Relaxed structures: P-3m1 MgBr2(0001) on Fddd Sc2Se3(001)

10 cells of MgBr2(0001) on 3 of Sc2Se3(001), with [1-100] along [110]; the film is strained by +0.4% and −1.6% in the plane and +0.9% along its normal. The learned potential PET-MAD placed the film on the substrate, for up to three pairs of terminations. DFT then relaxed up to 6 Å on each side of the interface, with the rest of the substrate held and the rest of the film rigid, and the same atoms of each slab alone.

The interface (60 Br, 30 Mg, 48 Sc and 72 Se atoms), relaxed in r2SCAN+rVV10:
210
Lattice="6.6451 0 0 -0.054 18.814 0 0 0 53.76" pbc="T T F"
Se 2.344 1.654 6.988
Se 6.494 4.615 6.986
Se 4.541 7.925 6.988
Se 2.046 10.886 6.986
Se 0.093 14.196 6.988
Se 4.243 17.157 6.986
Sc 4.418 3.141 7.359
Sc 6.615 9.412 7.359
Sc 2.167 15.684 7.359
Sc 1.096 3.138 8.844
Sc 3.293 9.409 8.844
Sc 5.49 15.681 8.844
Sc 3.322 0.005 8.854
Sc 5.519 6.277 8.854
Sc 1.071 12.548 8.854
Se 5.552 1.521 8.994
Se 3.286 4.755 8.996
Se 1.104 7.792 8.994
Se 5.483 11.027 8.996
Se 3.301 14.064 8.994
Se 1.035 17.298 8.996
Se 2.226 1.606 10.804
Se 6.619 4.666 10.804
Se 4.423 7.877 10.804
Se 2.171 10.938 10.804
Se -0.025 14.148 10.804
Se 4.369 17.209 10.804
Sc 4.42 3.136 10.896
Sc 6.617 9.408 10.896
Sc 2.169 15.679 10.896
Se 5.53 1.603 12.776
Sc 1.099 3.136 12.752
Se 3.312 4.668 12.776
Se 1.082 7.875 12.776
Sc 3.296 9.407 12.752
Se 5.509 10.939 12.776
Se 3.279 14.146 12.776
Sc 5.493 15.678 12.752
Se 1.061 17.211 12.776
Sc 0 0 14.635
Sc 2.197 6.271 14.635
Sc 4.394 12.543 14.635
Se 2.2 1.583 14.662
Sc 4.421 3.136 14.689
Se -0.002 4.688 14.662
Se 4.396 7.855 14.662
Sc -0.027 9.407 14.689
Se 2.195 10.959 14.662
Se 6.593 14.126 14.662
Sc 2.17 15.678 14.689
Se 4.392 17.231 14.662
Se 5.566 1.554 16.549
Se 3.276 4.718 16.549
Se 1.118 7.825 16.549
Se 5.473 10.989 16.549
Se 3.315 14.096 16.549
Se 1.025 17.26 16.549
Sc 1.099 3.136 16.572
Sc 3.296 9.407 16.572
Sc 5.493 15.678 16.572
Sc 0 0 18.503
Se 2.178 1.582 18.526
Se 0.019 4.689 18.526
Sc 2.197 6.271 18.503
Se 4.375 7.853 18.526
Se 2.216 10.961 18.526
Sc 4.394 12.543 18.503
Se 6.572 14.125 18.526
Se 4.413 17.232 18.526
Sc 3.322 0 20.386
Se 5.544 1.552 20.413
Sc 1.099 3.136 20.44
Se 3.298 4.719 20.413
Sc 5.52 6.271 20.386
Se 1.096 7.824 20.413
Sc 3.296 9.407 20.44
Se 5.495 10.99 20.413
Sc 1.071 12.543 20.386
Se 3.293 14.095 20.413
Sc 5.493 15.678 20.44
Se 1.047 17.262 20.413
Sc 0 0 22.323
Se 2.213 1.532 22.3
Se 6.629 4.739 22.3
Sc 2.197 6.271 22.323
Se 4.41 7.804 22.3
Se 2.181 11.01 22.3
Sc 4.394 12.543 22.323
Se -0.038 14.075 22.3
Se 4.378 17.282 22.3
Sc 3.323 0.002 24.186
Sc 5.527 6.275 24.174
Sc 1.067 12.543 24.173
Se 5.525 1.53 24.268
Se 3.324 4.741 24.257
Se 1.08 7.81 24.252
Se 5.513 11.007 24.251
Se 3.268 14.078 24.253
Se 1.068 17.287 24.268
Se 2.204 1.599 26.124
Se 0.011 4.674 26.099
Se 4.414 7.872 26.105
Se 2.179 10.949 26.106
Se 6.583 14.147 26.093
Se 4.387 17.221 26.127
Sc 0 0 26.212
Sc 4.423 3.142 26.185
Sc 2.213 6.288 26.188
Sc -0.027 9.412 26.182
Sc 4.38 12.534 26.182
Sc 2.171 15.677 26.185
Sc 3.321 0.005 27.805
Sc 5.555 6.274 27.769
Sc 1.038 12.552 27.766
Se 5.402 1.503 28.044
Se 3.451 4.813 28.028
Se 0.983 7.785 28.037
Se 5.608 11.043 28.035
Se 3.145 14.008 28.026
Se 1.192 17.311 28.046
Br 6.56 5.659 31.12
Br 3.275 7.564 31.108
Br 6.579 9.471 31.148
Br 3.229 11.37 31.095
Br 6.595 13.281 31.089
Br 3.277 0.073 31.203
Br 6.617 1.942 31.299
Br 3.26 3.768 31.29
Br 3.234 15.198 31.252
Br 6.512 17.027 31.285
Mg 1.044 7.602 32.602
Mg 4.359 9.47 32.603
Mg 1.04 11.351 32.625
Mg 4.333 13.243 32.618
Mg 4.363 5.711 32.675
Mg 1.027 15.136 32.706
Mg 1.049 0.068 32.774
Mg 4.401 1.958 32.779
Mg 1.065 3.806 32.764
Mg 4.348 16.99 32.793
Br 5.484 7.603 34.144
Br 2.166 9.472 34.134
Br 5.461 11.367 34.114
Br 2.14 5.758 34.177
Br 2.133 13.213 34.163
Br 5.47 15.054 34.221
Br 5.475 0.071 34.291
Br 2.187 1.927 34.29
Br 5.499 3.877 34.254
Br 2.124 17.007 34.266
Br 3.319 0.081 37.487
Br 6.636 1.962 37.487
Br 3.308 3.843 37.487
Br 6.626 5.725 37.487
Br 3.298 7.606 37.487
Br 6.615 9.488 37.487
Br 3.287 11.369 37.487
Br 6.604 13.25 37.487
Br 3.276 15.132 37.487
Br 6.593 17.013 37.487
Mg 1.107 0.082 38.994
Mg 4.424 1.963 38.994
Mg 1.096 3.844 38.994
Mg 4.413 5.726 38.994
Mg 1.086 7.607 38.994
Mg 4.403 9.489 38.994
Mg 1.075 11.37 38.994
Mg 4.392 13.252 38.994
Mg 1.064 15.133 38.994
Mg 4.381 17.014 38.994
Br 5.539 0.081 40.501
Br 2.211 1.963 40.501
Br 5.528 3.844 40.501
Br 2.2 5.725 40.501
Br 5.517 7.607 40.501
Br 2.189 9.488 40.501
Br 5.507 11.37 40.501
Br 2.179 13.251 40.501
Br 5.496 15.132 40.501
Br 2.168 17.014 40.501
Br 3.33 0.078 43.808
Br 0.003 1.959 43.808
Br 3.32 3.841 43.808
Br -0.008 5.722 43.808
Br 3.309 7.604 43.808
Br -0.019 9.485 43.808
Br 3.298 11.366 43.808
Br -0.03 13.248 43.808
Br 3.287 15.129 43.808
Br -0.041 17.011 43.808
Mg 1.117 0.08 45.315
Mg 4.435 1.961 45.315
Mg 1.107 3.843 45.315
Mg 4.424 5.724 45.315
Mg 1.096 7.606 45.315
Mg 4.413 9.487 45.315
Mg 1.085 11.368 45.315
Mg 4.402 13.25 45.315
Mg 1.074 15.131 45.315
Mg 4.391 17.013 45.315
Br 5.554 0.08 46.829
Br 2.226 1.962 46.829
Br 5.543 3.843 46.829
Br 2.215 5.725 46.829
Br 5.532 7.606 46.829
Br 2.204 9.488 46.829
Br 5.521 11.369 46.829
Br 2.193 13.25 46.829
Br 5.51 15.132 46.829
Br 2.183 17.013 46.829

The strained slab of P-3m1 MgBr2(0001) alone (60 Br and 30 Mg atoms), relaxed in r2SCAN+rVV10:
90
Lattice="6.6451 0 0 -0.054 18.814 0 0 0 28.8" pbc="T T F"
Br 3.289 0.091 6.574
Br 6.606 1.971 6.573
Br 3.279 3.853 6.572
Br 6.597 5.735 6.573
Br 3.267 7.616 6.573
Br 6.583 9.498 6.573
Br 3.256 11.379 6.572
Br 6.573 13.259 6.572
Br 3.245 15.141 6.573
Br 6.561 17.022 6.574
Mg 1.076 0.093 8.085
Mg 4.394 1.976 8.086
Mg 1.067 3.857 8.085
Mg 4.383 5.738 8.085
Mg 1.054 7.621 8.085
Mg 4.371 9.501 8.086
Mg 1.044 11.382 8.085
Mg 4.361 13.264 8.085
Mg 1.032 15.144 8.084
Mg 4.347 17.026 8.088
Br 5.513 0.092 9.592
Br 2.185 1.973 9.591
Br 5.503 3.856 9.591
Br 2.174 5.737 9.591
Br 5.491 7.619 9.592
Br 2.163 9.501 9.593
Br 5.48 11.381 9.592
Br 2.153 13.262 9.591
Br 5.47 15.143 9.592
Br 2.143 17.024 9.591
Br 3.316 0.096 12.887
Br 6.634 1.978 12.887
Br 3.306 3.859 12.887
Br 6.623 5.741 12.887
Br 3.295 7.622 12.887
Br 6.612 9.503 12.887
Br 3.284 11.385 12.887
Br 6.601 13.266 12.887
Br 3.273 15.148 12.887
Br 6.59 17.029 12.887
Mg 1.104 0.098 14.393
Mg 4.421 1.979 14.393
Mg 1.094 3.86 14.393
Mg 4.411 5.742 14.393
Mg 1.083 7.623 14.393
Mg 4.4 9.505 14.393
Mg 1.072 11.386 14.393
Mg 4.389 13.267 14.393
Mg 1.061 15.149 14.393
Mg 4.378 17.03 14.393
Br 5.536 0.097 15.9
Br 2.208 1.978 15.9
Br 5.525 3.86 15.9
Br 2.197 5.741 15.9
Br 5.515 7.623 15.9
Br 2.187 9.504 15.9
Br 5.504 11.385 15.9
Br 2.176 13.267 15.9
Br 5.493 15.148 15.9
Br 2.165 17.03 15.9
Br 3.328 0.094 19.208
Br 0 1.975 19.208
Br 3.317 3.857 19.208
Br -0.011 5.738 19.208
Br 3.306 7.619 19.208
Br -0.022 9.501 19.208
Br 3.295 11.382 19.208
Br -0.033 13.264 19.208
Br 3.284 15.145 19.208
Br -0.043 17.026 19.208
Mg 1.115 0.096 20.714
Mg 4.432 1.977 20.714
Mg 1.104 3.859 20.714
Mg 4.421 5.74 20.714
Mg 1.093 7.621 20.714
Mg 4.41 9.503 20.714
Mg 1.082 11.384 20.714
Mg 4.399 13.266 20.714
Mg 1.071 15.147 20.714
Mg 4.388 17.028 20.714
Br 5.551 0.096 22.228
Br 2.223 1.978 22.228
Br 5.54 3.859 22.228
Br 2.212 5.74 22.228
Br 5.529 7.622 22.228
Br 2.201 9.503 22.228
Br 5.518 11.385 22.228
Br 2.191 13.266 22.228
Br 5.508 15.147 22.228
Br 2.18 17.029 22.228
